Relaxed surfaces of HfZrGeO6 (P321)

Miller indices refer to the conventional cell with roughly a = 8.6 Å, c = 4.8 Å. A slab's termination, or an adsorbate's site, needn't be the most stable one. Unless it was free, the lattice is the bulk crystal's, which may come from another functional.

A (11-21) slab (12 Ge, 12 Hf, 72 O and 12 Zr atoms), relaxed in r2SCAN with the first 43 atoms held:
108
Lattice="9.8481 0 0 -1.4284 9.744 0 0 0 27.5407" pbc="T T F"
O 7.662 4.046 11.447
Zr 0.078 0.091 11.537
O 1.952 0.874 11.546
Zr 5.669 3.266 11.961
Zr 2.409 6.083 11.961
O 3.953 2.187 12.086
Hf 6.07 7.024 12.087
O 6.541 8.989 12.081
O 0.379 5.64 12.192
Hf 3.739 0.056 12.486
Hf -0.487 3.708 12.486
O 8.95 1.613 12.586
O 1.488 7.962 12.642
O 5.275 5.102 12.734
Ge 7.259 0.803 12.893
O 1.59 3.226 12.931
Ge -0.268 7.288 12.88
O 7.856 6.542 13.158
O 4.186 9.666 13.225
O -0.867 8.974 13.504
O 6.579 2.412 13.639
O 2.912 5.758 13.902
O 5.292 7.127 14.12
O 3.003 0.823 14.34
O 8.956 4.125 14.421
Ge 4.661 5.394 14.487
O 7.815 0.197 14.605
O 0.144 6.743 14.648
Zr 2.409 2.788 14.737
O 4.283 3.571 14.747
Zr 8 5.963 15.162
Zr 4.739 8.78 15.162
O 0.452 1.942 15.282
O 6.284 4.884 15.287
Hf 8.4 9.721 15.288
O 2.709 8.337 15.393
Hf 6.07 2.753 15.687
Hf 1.843 6.405 15.687
O 5.246 0.915 15.843
O 1.432 4.31 15.787
O 7.605 7.799 15.935
Ge 3.491 0.241 16.081
Ge -0.259 3.5 16.094
O 0.494 1.572 7.643
O 6.621 9.592 7.631
O 6.644 5.308 8.011
O 1.896 4.356 8.128
O 2.798 8.469 8.1
O 8.244 7.741 8.167
Ge 8.351 9.691 8.173
O 5.286 1.379 8.317
Zr 6.264 7.214 8.453
Zr 0.309 3.273 8.694
Zr 3.556 0.454 8.754
O 4.229 6.272 8.821
O 0.202 9.181 8.761
O 7.975 2.894 8.893
Hf 3.683 4.345 9.028
Hf 7.006 0.978 9.166
O -0.741 5.186 9.231
Hf -0.08 7.107 9.428
O 2.915 2.352 9.531
Ge 7.298 4.511 9.518
O 5.122 8.624 9.479
Ge 3.471 7.79 9.627
O 9.11 0.459 9.791
O 5.556 3.852 9.953
O 1.834 6.877 10.008
O 6.783 6.41 10.297
O 2.75 9.419 10.503
O 0.595 3.049 10.677
O 2.994 4.423 10.913
O -0.755 7.847 11.137
O 6.633 1.423 11.194
Ge 2.333 2.644 11.274
O 4.04 7.179 11.381
O 3.933 5.928 16.213
O 0.371 9.269 16.398
O 7.893 2.528 16.567
O 2.894 1.962 16.707
O 8.776 5.029 16.884
O 5.261 8.562 17.086
O 9.192 0.139 17.229
O 5.201 3.552 17.405
O 1.285 6.789 17.527
O 0.277 2.877 17.762
Ge 7.135 8.22 17.786
O 2.516 9.483 17.866
O 6.552 6.46 18.016
Zr 4.636 5.676 18.177
Zr 8.439 1.645 18.452
Hf 2.21 2.582 18.451
Zr 0.477 8.825 18.497
O 8.659 7.625 18.588
Hf 4.33 9.123 18.738
Hf 8.129 5.263 18.806
O 6.318 1.461 18.947
O 2.659 4.81 18.854
Ge 5.394 2.96 19.092
O 1.415 0.918 19.169
Ge 1.476 6.112 19.175
O 4.087 7.251 19.226
O 6.399 9.265 19.169
O 8.024 3.377 19.319
O 3.845 2.397 19.62
O 5.751 4.601 19.642
O 0.023 5.326 19.703
O 1.437 7.708 19.91

A (10-10) slab (6 Ge, 6 Hf, 36 O and 6 Zr atoms), relaxed in r2SCAN:
54
Lattice="4.7907 0 0 0 8.6044 0 0 0 29.2536" pbc="T T F"
O 2.969 2.876 7.5
O 3.586 8.514 7.527
O 3.48 5.542 7.613
Hf 4.597 6.972 8.247
Ge 2.496 4.271 8.477
Zr 2.557 1.241 8.576
O 1.357 5.671 9.051
O 1.27 2.998 9.283
O 1.076 8.514 9.291
O 3.479 4.396 10.02
O 3.783 7.267 10.045
O 3.75 1.415 10.187
Ge 0.054 0.039 10.865
Hf 0.059 3.196 10.891
Zr 2.346 6.074 10.907
O 1.02 1.435 11.605
O 1.326 4.458 11.838
O 1.051 7.341 11.779
O 3.772 8.481 12.428
O 3.464 2.977 12.581
O 3.466 5.703 12.631
Zr 2.429 1.258 13.061
Ge 2.416 4.312 13.4
Hf 4.782 7.018 13.681
O 1.326 2.914 14.066
O 1.327 5.605 14.268
O 1.311 8.582 14.293
O 3.464 1.303 14.986
O 3.48 4.279 14.961
O 3.464 7.216 15.188
Hf 0.009 2.716 15.573
Ge 2.375 0.01 15.854
Zr 2.362 5.56 16.192
O 1.325 1.401 16.623
O 1.327 7.279 16.673
O 1.018 4.179 16.826
O 3.464 0.156 17.416
O 3.74 3.039 17.475
O 3.77 5.737 17.649
Zr 2.444 1.772 18.346
Ge 4.736 4.342 18.388
Hf 4.731 7.499 18.363
O 1.041 5.717 19.067
O 1.312 0.094 19.234
O 1.008 2.965 19.209
O 3.715 4.212 19.963
O 3.521 7.3 19.971
O 3.434 1.369 20.202
Zr 2.234 5.543 20.678
Ge 2.295 8.573 20.776
Hf 0.194 2.669 21.006
O 1.311 1.239 21.641
O 1.205 4.212 21.726
O 1.822 7.178 21.754

A (11-20) slab (9 Ge, 9 Hf, 54 O and 9 Zr atoms), relaxed in r2SCAN with the first 36 atoms held:
81
Lattice="4.7907 0 0 0 14.9032 0 0 0 28.1779" pbc="T T F"
O 1.331 0.928 11.802
O 3.46 13.975 11.802
Ge 2.405 2.484 11.929
Ge 0 7.452 11.929
Ge 2.386 12.419 11.929
O 3.478 4.051 11.968
O 1.313 10.853 11.968
O 1.037 5.89 12.074
O 3.754 9.013 12.074
Hf 0 0 13.006
O 3.754 6.546 13.209
O 1.037 8.358 13.209
O 3.478 1.667 13.266
O 1.331 3.152 13.34
O 3.46 11.751 13.34
O 1.313 13.236 13.266
Hf 0 4.659 13.541
Hf 0 10.245 13.541
Zr 2.395 7.452 14.417
O 1.037 0.655 14.806
O 3.754 14.248 14.806
O 3.46 4.08 14.947
O 1.313 5.717 14.855
O 3.478 9.186 14.855
O 1.331 10.823 14.947
Zr 2.395 2.154 14.987
Zr 2.395 12.749 14.987
O 3.46 6.524 16.104
O 1.331 8.379 16.104
Ge 0 0 16.231
Ge 2.386 4.968 16.231
Ge 2.405 9.935 16.231
O 1.313 3.401 16.27
O 3.478 11.502 16.27
O 3.754 1.562 16.376
O 1.037 13.342 16.376
O 3.599 6.275 7.424
O 1.192 8.628 7.424
O 1.33 3.714 7.606
O 3.461 11.189 7.606
Ge 2.479 4.984 7.915
Ge 2.312 9.919 7.915
Hf 0 7.452 8.61
O 1.101 1.036 8.895
O 3.69 13.867 8.895
O 1.419 5.963 9.024
O 3.371 8.94 9.024
O 3.532 4.236 9.143
O 1.258 10.667 9.143
Hf 0.248 2.748 9.231
Hf 4.543 12.155 9.231
Zr 2.395 0 10.001
O 3.494 1.766 10.484
O 3.795 6.784 10.492
O 0.996 8.119 10.492
O 1.297 13.137 10.484
O 1.34 3.445 10.679
O 3.451 11.458 10.679
Zr 2.463 5.327 10.775
Zr 2.327 9.576 10.775
Hf 0 7.452 17.273
O 1.058 0.93 17.494
O 3.732 13.973 17.494
O 1.307 5.861 17.573
O 3.484 9.042 17.573
O 3.35 4.265 17.725
O 1.441 10.638 17.725
Hf 4.656 2.711 17.959
Hf 0.135 12.192 17.959
Zr 2.395 0 18.606
O 3.795 6.56 19.066
O 0.995 8.343 19.066
O 3.552 1.536 19.165
O 1.239 13.367 19.165
O 1.058 3.552 19.325
Zr 2.083 5.192 19.274
Zr 2.708 9.711 19.274
O 3.733 11.351 19.325
Ge 0 7.452 20.254
O 1.121 6.239 20.798
O 3.67 8.664 20.798

A (01-12) slab (15 Ge, 15 Hf, 90 O and 15 Zr atoms), relaxed in r2SCAN:
135
Lattice="8.6044 0 0 0 15.6543 0 0 0 26.3071" pbc="T T F"
O 6.874 14.488 7.256
O 4.812 5.231 7.392
O 2.612 6.87 7.461
O 7.819 5.72 7.659
O 3.887 13.267 7.695
O 0.97 13.354 7.697
O 1.453 3.851 7.91
Zr 2.437 8.638 8.231
Zr 3.102 5.036 8.344
Ge 8.311 14.367 8.264
O 4.006 9.871 8.442
O 1.378 10.646 8.444
Hf 5.32 14.341 8.51
O 3.584 2.842 8.627
O 7.984 2.85 8.649
Zr 6.092 6.066 8.563
Ge 8.542 4.578 8.771
O 6.979 10.179 8.751
Hf 2.46 12.464 8.837
O 0.112 0.348 8.926
O 5.527 0.647 9.124
Hf 1.567 2.146 9.109
O 2.862 0.513 9.323
O 0.498 8.389 9.321
Ge 8.569 10.098 9.383
O 5.554 7.767 9.57
O 7.15 13.77 9.604
O 1.192 5.49 9.763
O 2.895 7.784 9.927
Hf 5.362 9.858 9.884
Ge 4.23 1.728 9.98
O 7.099 4.996 10.031
O 4.392 5.461 10.015
Zr 7.29 1.478 10.065
O 1.455 13.54 10.161
O 4.188 13.652 10.167
O 5.67 2.695 10.683
O 0.324 2.517 10.814
O 2.8 2.592 10.846
O 8.596 11.149 10.838
O 3.294 11.294 10.797
Ge 4.298 7.118 10.895
Hf 1.116 7.161 10.949
O 5.807 11.62 10.876
Zr 2.567 14.946 10.987
Zr 7.442 12.852 11.406
O 4.322 0.506 11.548
O 4.525 8.839 11.624
Hf 5.949 4.454 11.693
O 7.248 9.104 11.666
Ge 4.417 12.571 11.691
O 1.335 9.069 11.818
O 7.222 0.395 11.895
O 1.338 0.476 11.989
O 5.581 6.458 12.032
O 2.862 6.63 12.018
O 8.363 6.615 12.314
Hf 1.603 2.596 12.43
O 5.78 13.685 12.377
Zr 3.038 10.006 12.468
Ge 8.532 10.127 12.511
O 3.085 13.617 12.518
O 0.104 13.852 12.619
O 4.366 4.201 13.058
O 7.335 4.23 13.111
O 1.356 4.473 13.128
Hf 5.45 0 13.154
Ge 8.561 0 13.154
Zr 6.647 7.827 13.154
O 1.356 11.181 13.179
O 7.335 11.424 13.196
O 4.366 11.453 13.249
O 0.104 1.803 13.688
O 3.085 2.037 13.789
Ge 8.532 5.527 13.796
Zr 3.038 5.649 13.839
O 5.78 1.969 13.93
Hf 1.603 13.058 13.877
O 8.363 9.04 13.993
O 2.862 9.024 14.29
O 5.581 9.196 14.275
O 1.338 15.178 14.318
O 7.222 15.26 14.412
O 1.335 6.585 14.489
Ge 4.417 3.083 14.616
O 7.248 6.55 14.641
Hf 5.949 11.2 14.615
O 4.525 6.815 14.683
O 4.322 15.148 14.759
Zr 7.442 2.802 14.901
Zr 2.567 0.708 15.32
O 5.807 4.034 15.431
Hf 1.116 8.494 15.358
Ge 4.298 8.536 15.413
O 3.294 4.36 15.51
O 8.596 4.505 15.469
O 0.324 13.137 15.493
O 2.8 13.062 15.461
O 5.67 12.959 15.624
O 4.188 2.002 16.14
O 1.455 2.114 16.146
Zr 7.29 14.177 16.243
O 4.392 10.193 16.292
O 7.099 10.658 16.276
Ge 4.23 13.927 16.327
Hf 5.362 5.796 16.423
O 2.895 7.871 16.38
O 1.192 10.164 16.544
O 7.15 1.884 16.703
O 5.554 7.887 16.737
Ge 8.569 5.557 16.924
O 0.498 7.265 16.986
O 2.862 15.141 16.984
Hf 1.567 13.508 17.198
O 5.527 15.008 17.183
O 0.112 15.306 17.381
Hf 2.46 3.19 17.47
Ge 8.542 11.077 17.536
O 6.979 5.475 17.557
Zr 6.092 9.589 17.744
O 3.584 12.812 17.681
O 7.984 12.804 17.658
Hf 5.32 1.313 17.797
O 1.378 5.008 17.863
O 4.006 5.783 17.865
Ge 8.311 1.287 18.043
Zr 3.102 10.618 17.963
Zr 2.437 7.016 18.076
O 1.453 11.803 18.397
O 0.97 2.3 18.61
O 3.887 2.387 18.612
O 7.819 9.934 18.648
O 2.612 8.785 18.846
O 4.812 10.423 18.915
O 6.874 1.167 19.052

A (21-30) slab (12 Ge, 12 Hf, 72 O and 12 Zr atoms), relaxed in r2SCAN with the first 41 atoms held:
108
Lattice="4.7907 0 0 0 22.765 0 0 0 26.1299" pbc="T T F"
O 1.037 16.635 11.037
O 3.754 7.483 11.172
O 3.46 22.643 11.203
O 3.754 15.348 11.285
Ge 2.386 21.139 11.621
Zr 2.395 13.91 11.746
O 1.331 4.175 11.941
Hf 0 5.692 11.855
O 1.313 19.608 11.955
O 3.478 2.702 12.15
O 1.331 12.012 12.07
Hf 0 1.017 12.209
Zr 2.395 8.601 12.186
O 3.478 10.386 12.289
O 3.754 17.821 12.407
Ge 0 16.261 12.56
O 1.313 22.194 12.78
O 1.313 6.98 12.944
O 1.037 14.755 12.997
O 3.46 20.749 13.133
O 3.478 12.928 13.241
O 3.46 5.39 13.344
Ge 2.405 11.383 13.499
O 1.037 17.392 13.646
Hf 0 19.308 13.616
Zr 2.395 3.507 13.748
O 1.331 9.831 13.668
O 1.037 2.001 13.854
O 3.46 8.008 14.019
O 3.754 15.613 13.988
O 3.754 0.713 14.101
Ge 2.386 6.504 14.438
Zr 2.395 22.04 14.562
Hf 0 13.823 14.671
O 1.313 4.973 14.772
O 1.331 12.305 14.758
O 1.331 20.142 14.886
Hf 0 9.147 15.026
O 3.478 10.833 14.966
Zr 2.395 16.731 15.003
O 3.478 18.517 15.105
O 2.889 11.992 7.536
O 3.509 19.21 7.57
O 3.711 4.397 7.651
O 1.314 16.662 7.808
O 1.122 1.375 7.912
O 0.965 8.747 8.138
Ge 2.394 18.003 8.13
O 3.828 14.558 8.282
Hf 0.011 2.953 8.415
Zr 2.227 10.199 8.422
O 3.69 22.023 8.381
O 3.575 7.344 8.479
Ge 2.804 13.213 8.764
Zr 2.699 5.704 8.894
Hf 4.536 20.37 9.011
Zr 2.286 0.395 9.213
O 1.289 18.929 9.195
O 1.42 3.938 9.306
O 1.109 11.508 9.277
Hf 0.187 15.76 9.254
O 3.457 17.291 9.42
O 3.429 2.142 9.572
Ge 0.02 8.11 9.571
O 3.698 9.713 9.663
O 1.556 14.198 9.719
O 1.001 6.545 9.976
O 1.274 21.573 10.064
O 3.517 12.635 10.326
O 3.559 4.712 10.454
O 3.45 19.981 10.572
Ge 2.379 3.218 10.729
O 1.251 1.716 10.799
O 1.056 9.217 10.79
Hf 4.786 11.11 10.863
Zr 2.361 18.13 11.02
O 3.719 3.173 15.224
Ge 4.761 1.676 15.34
O 1.29 7.601 15.584
O 1.04 0.165 15.798
O 1.023 15.338 15.844
O 3.343 6.089 16.034
O 3.465 21.125 16.129
O 3.702 13.377 16.172
O 1.047 2.792 16.409
O 1.352 18.043 16.396
Hf 4.683 4.679 16.533
Ge 2.412 19.606 16.477
O 1.009 10.27 16.598
Zr 2.549 11.852 16.663
O 3.706 0.988 16.769
O 3.191 16.026 16.939
O 3.788 8.552 16.962
Zr 2.049 7.363 17.391
Hf 4.591 17.406 17.419
Hf 0.211 22.105 17.429
Ge 1.742 15.038 17.495
O 1.312 20.561 17.554
Zr 2.394 2.15 17.687
O 1.076 5.696 17.741
O 1.66 13.362 17.806
O 3.494 18.934 17.822
Ge 4.756 9.706 17.935
O 3.573 3.699 17.951
O 3.637 10.991 18.206
O 1.229 0.683 18.521
O 0.875 16.142 18.548
O 1.079 8.613 18.723

A (12-31) slab (15 Ge, 15 Hf, 90 O and 15 Zr atoms), relaxed in r2SCAN with the first 54 atoms held:
135
Lattice="9.8481 0 0 0.9021 12.8462 0 0 0 28.2998" pbc="T T F"
O 2.944 2.69 11.75
O 5.525 4.19 11.802
Zr 8.498 10.385 11.839
O 2.525 12.551 11.849
Hf 7.03 1.278 11.857
O 9.092 8.383 11.943
O 9.108 0.922 12.408
O 4.056 7.842 12.356
O 7.521 12.12 12.476
O 2.961 4.996 12.587
O 6.541 9.701 12.577
O 0.581 3.616 12.717
Hf 2.311 10.587 12.767
Ge 5.831 11.412 12.975
Hf 6.07 7.8 13.072
O 7.662 4.756 13.194
Zr 2.409 6.857 13.185
O 4.248 0.31 13.296
Ge 2.33 3.41 13.375
O 1.488 8.846 13.376
O 10.227 6.485 13.519
O 4.186 10.642 13.516
O 6.626 2.164 13.627
Ge 9.581 8.253 13.775
Zr 5.669 4.129 13.887
O 8.981 10.041 13.958
O 1.952 1.709 14.08
O 5.275 6.099 14.178
O 7.856 7.6 14.23
Zr 0.078 0.948 14.267
O 3.953 3.115 14.277
Hf 9.361 4.687 14.285
O 1.575 11.792 14.371
O 1.59 4.332 14.836
O 6.387 11.252 14.784
O 8.95 2.683 14.904
O 7.969 0.264 15.005
O 5.292 8.405 15.015
O 2.912 7.026 15.145
Hf 3.739 1.15 15.195
Ge 7.259 1.975 15.403
Hf 8.4 11.21 15.5
O 9.992 8.165 15.622
Zr 4.739 10.266 15.613
O 6.579 3.719 15.724
Ge 4.661 6.819 15.803
O 3.818 12.256 15.804
O 5.615 1.205 15.944
O 2.709 9.895 15.947
O 8.956 5.573 16.055
Ge 2.063 11.663 16.203
Zr 8 7.538 16.315
O 0.561 0.605 16.386
O 4.283 5.118 16.508
O 9.692 0.559 7.459
O 8.848 10.873 7.712
O 6.667 1.619 8.095
O 6.492 9.311 8.07
Zr 7.863 0.008 8.231
O 3.499 11.221 8.357
Hf 1.491 0.238 8.504
Ge 8.215 9.482 8.623
O 6.379 12.39 8.612
O 2.853 8.187 8.795
Ge 5.125 1.42 8.983
Zr 1.993 9.886 9.044
O 4.485 3.113 9.11
O 8.183 7.613 9.055
O 3.283 0.864 9.3
Hf 5.482 10.723 9.288
O 9.963 9.122 9.389
Zr 6.211 7.069 9.495
O 1.284 11.834 9.523
O 6.698 5.175 9.56
O 1.773 4.317 9.921
O 0.688 1.441 10.085
O 4.232 6.261 10.053
O 5.075 8.721 10.123
O 7.538 10.308 10.09
O 8.07 0.174 10.255
Hf 3.758 4.3 10.496
Hf 9.726 7.237 10.47
Ge 3.48 7.9 10.511
O 5.375 1.288 10.785
Zr 0.275 3.436 10.756
O 9.079 5.342 10.791
O 2.71 9.729 10.9
O 7.947 3.033 11.023
Ge 10.684 12.807 11.026
O 1.8 7.196 11.062
Ge 7.245 4.746 11.235
O 5.166 11.591 11.166
Zr 3.359 0.708 11.452
O 6.769 6.774 11.489
O 10.325 11.172 11.834
O 2.831 2.264 16.679
O 6.292 6.605 16.69
Hf 1.835 8.085 16.712
Zr 2.444 4.405 16.794
O 7.751 9.484 16.805
O 10.227 11.076 16.75
O 7.785 1.754 17.168
O 3.898 7.788 17.331
O 7.615 11.902 17.256
O 1.351 6.078 17.419
O 0.473 3.672 17.592
O 5.318 10.434 17.561
Ge 9.469 5.241 17.714
Hf 9.706 1.705 17.862
Hf 6.058 4.612 17.856
O 2.601 11.563 18.035
Zr 6.108 0.878 18.126
O 8.895 6.995 18.151
Ge 7.105 10.479 18.323
O 7.977 4.615 18.417
Ge 2.935 2.107 18.496
O 5.756 2.78 18.547
O 1.073 8.824 18.528
O 4.022 0.735 18.66
O 3.132 3.816 18.668
Zr 10.526 11.357 18.869
O 8.862 0.302 19.06
O 1.44 1.5 19.123
Hf 4.399 11.444 19.066
O 5.455 6.009 19.201
Zr 4.8 7.845 19.179
O 6.825 8.77 19.226
O 8.77 10.358 19.198
O 6.43 11.801 19.407
Hf 8.881 8.402 19.502
O 4.364 9.801 19.982
O 3.044 7.594 20.228
Ge 1.808 8.781 20.27
O 1.666 10.52 20.471
O 10.131 8.133 20.967

A (21-31) slab (15 Ge, 15 Hf, 90 O and 15 Zr atoms), relaxed in r2SCAN with the first 56 atoms held:
135
Lattice="9.8481 0 0 -0.9021 12.8462 0 0 0 28.4982" pbc="T T F"
Zr 3.68 6.975 11.897
Hf 4.246 10.715 11.915
O 3.229 1.207 12.247
O 9.287 5.338 12.226
O 4.651 12.677 12.174
O 8.082 8.206 12.258
O 5.945 9.706 12.336
O 1.879 3.921 12.356
Hf 0.019 7.178 12.825
O 0.798 9.212 12.762
O 8.225 0.756 12.86
O 4.233 5.116 12.938
O 5.6 2.322 12.958
Ge 6.357 7.989 13.024
Hf 6.109 4.391 13.131
O 2.033 6.514 13.099
Zr -0.078 3.447 13.243
O 8.332 11.076 13.285
Ge 0 0 13.433
O 6.845 6.301 13.745
O 4.602 7.807 13.714
O 0.74 1.683 13.827
Ge 2.589 4.857 13.843
O 0.847 12.293 13.844
Zr 6.509 0.719 13.945
O 3.38 10.579 13.865
O 7.896 3.52 14.023
Hf 2.818 1.278 14.343
Zr 1.35 10.385 14.325
O 3.222 3.24 14.602
O 0.899 4.617 14.675
O 6.957 8.747 14.654
O 5.751 11.615 14.686
O 4.517 0.27 14.764
O -0.452 7.331 14.784
O 8.315 12.621 15.19
O 5.895 4.166 15.287
Hf 7.537 10.587 15.253
O 3.269 5.731 15.386
O 1.903 8.526 15.366
O -0.298 9.924 15.527
Ge 4.026 11.399 15.452
Hf 3.778 7.8 15.559
O 6.904 1.639 15.713
Zr 7.439 6.857 15.671
Ge 7.518 3.41 15.861
O 2.271 11.216 16.142
O 4.515 9.711 16.173
O 1.952 1.142 16.293
O 9.267 2.856 16.272
O 8.258 5.092 16.255
Ge 0.259 8.266 16.271
Zr 4.179 4.129 16.373
O 5.565 6.93 16.451
Zr 9.77 0.948 16.753
Hf 0.487 4.687 16.771
O 5.205 10.27 7.639
O 2.502 6.605 7.937
O -0.242 8.234 7.937
O 7.936 10.937 7.89
Hf -0.152 10.237 8.418
O 3.799 4.082 8.595
Ge 3.952 5.864 8.663
O 0.842 11.9 8.726
O 5.832 5.561 8.767
Zr 3.853 9.385 8.85
Ge 6.462 10.697 8.834
O 4.76 7.64 8.88
Zr 0.768 6.921 8.964
O 1.827 9.312 9.075
O 7.983 3.633 9.154
Zr 6.007 3.617 9.594
O 0.747 4.833 9.73
O 8.527 6.296 9.715
Hf 6.713 7.146 9.75
O 7.026 9.143 9.679
O 1.645 1.983 9.868
O 4.172 0.537 9.952
O 4.838 10.697 9.985
O 7.142 11.798 10.247
Zr 2.301 0.127 10.346
Hf 2.456 3.66 10.353
Ge 8.893 4.578 10.406
O 3.311 5.809 10.364
O -0.27 10.003 10.425
O 6.596 1.671 10.503
Hf 8.47 1.046 10.841
O 4.436 3.095 10.815
O 0.96 7.634 10.873
Ge 1.445 9.437 10.993
O 3.333 8.87 11.148
O 6.803 4.585 11.23
O 9.184 2.905 11.322
O 2.171 11.061 11.307
Ge 4.838 1.38 11.409
O 5.733 7.155 11.47
Zr 7.883 10.24 11.527
O 0.334 0.028 11.559
O 4.587 12.178 17.044
O 8.366 8.063 17.053
O 6.987 10.606 17.145
O 0.878 6.7 17.17
O 4.288 2.17 17.279
Hf 6.138 1.158 17.537
O 3.442 7.612 17.549
O 2.363 4.307 17.564
O 6.875 3.137 17.734
O 0.78 9.084 17.871
Hf 1.418 11.147 17.933
O -0.544 11.882 17.912
O 8.053 0.468 17.987
O 4.848 5.066 18.069
Ge 2.578 1.604 18.2
Zr 4.787 10.355 18.234
O 0.84 1.805 18.374
Ge 5.052 6.963 18.353
O 9.288 4.646 18.512
Ge 7.583 11.544 18.567
O 2.177 12.812 18.644
O 5.786 8.626 18.724
Zr 1.929 7.587 18.849
O 2.895 10.032 18.911
O 6.783 6.47 18.99
Hf 7.91 8.334 18.959
Zr 6.887 4.488 19.395
O 5.916 11.538 19.35
Hf 3.427 4.531 19.544
O 3.085 2.638 19.581
O 8.181 10.148 19.567
O 3.8 6.746 19.705
O -0.342 7.316 19.759
Ge -0.187 5.528 19.966
O 1.593 5.655 20.038
O 5.281 4.181 20.397
O 8.318 4.88 20.86
